Relaxed surfaces of MoO2F2 (R32)

Miller indices refer to the conventional cell with roughly a = 7.6 Å, c = 15.3 Å. A slab's termination, or an adsorbate's site, needn't be the most stable one. Unless it was free, the lattice is the bulk crystal's, which may come from another functional.

A (0001) slab (12 F, 6 Mo and 12 O atoms), relaxed in r2SCAN:
30
Lattice="7.544 0 0 -3.772 6.5333 0 0 0 23.2642" pbc="T T F"
F 3.937 0.225 7.272
F 1.998 3.011 7.272
F 5.38 3.297 7.272
O -0.028 2.751 8.87
O 1.403 5.134 8.87
O -1.376 5.182 8.87
Mo -1.725 2.989 9.035
Mo 2.046 3.545 9.035
Mo -0.321 6.532 9.035
O 2.402 1.355 9.2
O 5.17 1.403 9.2
O 3.744 3.775 9.2
F 1.599 3.266 10.801
F -1.743 3.516 10.801
F 0.144 6.285 10.801
F 5.801 0.84 12.464
F 1.599 1.089 12.464
F 3.916 4.604 12.464
O 3.744 0.58 14.064
O 2.402 3.001 14.064
O 5.17 2.952 14.064
Mo 2.046 0.811 14.23
Mo 5.819 1.366 14.23
Mo 3.451 4.356 14.23
O -0.028 1.605 14.394
O 2.396 5.707 14.394
O -2.369 5.755 14.394
F 5.38 1.058 15.992
F 1.998 1.345 15.992
F 3.937 4.131 15.992

A (01-15) slab (24 F, 12 Mo and 24 O atoms), relaxed in r2SCAN with the first 28 atoms held:
60
Lattice="7.544 0 0 3.772 12.0507 0 0 0 27.6688" pbc="T T F"
F 9.121 9.059 11.615
F 5.829 8.842 11.718
Mo 7.213 0.731 11.799
F 2.057 4.671 11.88
F 5.349 4.454 11.982
O 5.175 11.438 12.225
O 9.939 11.477 12.206
F 7.682 6.374 12.888
Mo 5.823 10.089 13.075
O 7.519 10.378 13.149
O 3.747 9.282 13.247
Mo 9.595 9.571 13.321
F 7.682 1.235 13.508
O 6.167 8.183 14.19
O 8.947 8.222 14.171
F 5.349 3.155 14.414
F 2.057 2.939 14.516
Mo 7.213 6.878 14.597
F 9.601 10.818 14.678
F 5.349 10.601 14.781
O 8.947 5.535 15.024
O 6.167 5.574 15.005
F 3.91 0.471 15.687
Mo 2.051 4.185 15.874
O 3.747 4.475 15.948
O 7.519 3.379 16.046
Mo 5.823 3.668 16.12
F 7.682 7.382 16.307
F 4.164 6.036 7.103
O 9.681 7.574 7.981
Mo 3.307 6.582 8.628
F 1.594 2.937 8.793
F 5.764 2.712 8.908
O 2.413 5.32 9.386
O 5.185 5.321 9.426
F 4.086 7.709 9.84
F 0.161 0.199 10.101
Mo 5.805 3.966 10.262
O 7.513 4.222 10.332
O 3.738 3.145 10.457
Mo 2.04 3.433 10.514
O 6.166 2.023 11.379
O 1.397 2.076 11.356
O 2.381 2.284 17
O 5.19 2.312 16.964
F 5.418 9.196 17.269
Mo 3.436 0.98 17.394
F 5.802 4.921 17.472
F 1.58 4.684 17.585
F 9.567 8.776 17.625
O 9.008 11.625 17.802
O 6.18 11.738 17.811
Mo 9.534 10.268 18.691
O 3.713 10.407 18.739
O 7.565 9.568 18.958
Mo 5.806 9.697 19.007
F 3.982 1.466 19.089
O 5.323 8.347 19.85
F 5.658 11.008 20.302
F 9.298 10.546 20.49

A (10-14) slab (24 F, 12 Mo and 24 O atoms), relaxed in r2SCAN with the first 28 atoms held:
60
Lattice="7.544 0 0 0 10.1259 0 0 0 29.2581" pbc="T T F"
O 3.797 9.938 11.84
F 7.406 3.411 11.976
Mo 5.493 9.837 12.121
Mo 1.721 9.345 12.413
F 3.634 5.645 12.559
O 0.025 9.244 12.694
O 5.149 7.848 13.079
O 2.37 7.885 13.057
F 2.195 0.347 13.792
F 5.487 0.141 13.914
Mo 4.103 6.781 13.933
F 5.487 3.295 13.952
F 2.195 3.089 14.074
O 2.37 5.676 14.809
O 5.149 5.713 14.787
O 0.025 4.317 15.171
F 3.634 7.917 15.306
Mo 1.721 4.217 15.452
Mo 5.493 3.724 15.744
F 7.406 0.024 15.89
O 3.797 3.624 16.025
O 1.377 2.228 16.41
O 6.142 2.265 16.388
F 5.967 4.852 17.123
F 1.715 4.646 17.245
Mo 0.331 1.16 17.264
F 1.715 7.8 17.283
F 5.967 7.594 17.405
F 5.607 4.71 7.159
F 2.06 4.187 7.328
O 2.212 6.839 7.922
O 7.512 5.478 8.576
Mo 1.732 5.427 8.657
Mo 5.561 4.832 8.993
O 3.832 4.819 9.07
F 7.367 1.154 9.23
O 6.063 3.357 9.684
O 1.365 3.328 9.758
F 5.773 6.138 10.263
F 1.911 5.85 10.447
Mo 0.341 2.265 10.61
F 1.738 8.916 10.619
F 5.979 8.724 10.737
O 1.398 1.199 11.453
O 6.132 1.177 11.489
O 6.143 0.05 18.146
O 1.381 0.105 18.114
O 3.81 8.819 18.527
F 7.379 2.287 18.642
Mo 5.51 8.713 18.795
Mo 1.737 8.202 19.084
F 3.471 4.307 19.366
O 0.033 8.11 19.353
O 2.37 6.749 19.72
O 5.137 6.725 19.724
F 2.191 9.363 20.448
Mo 4.257 5.482 20.528
F 5.536 9.131 20.593
O 5.44 4.52 21.197
F 3.405 6.067 22.042
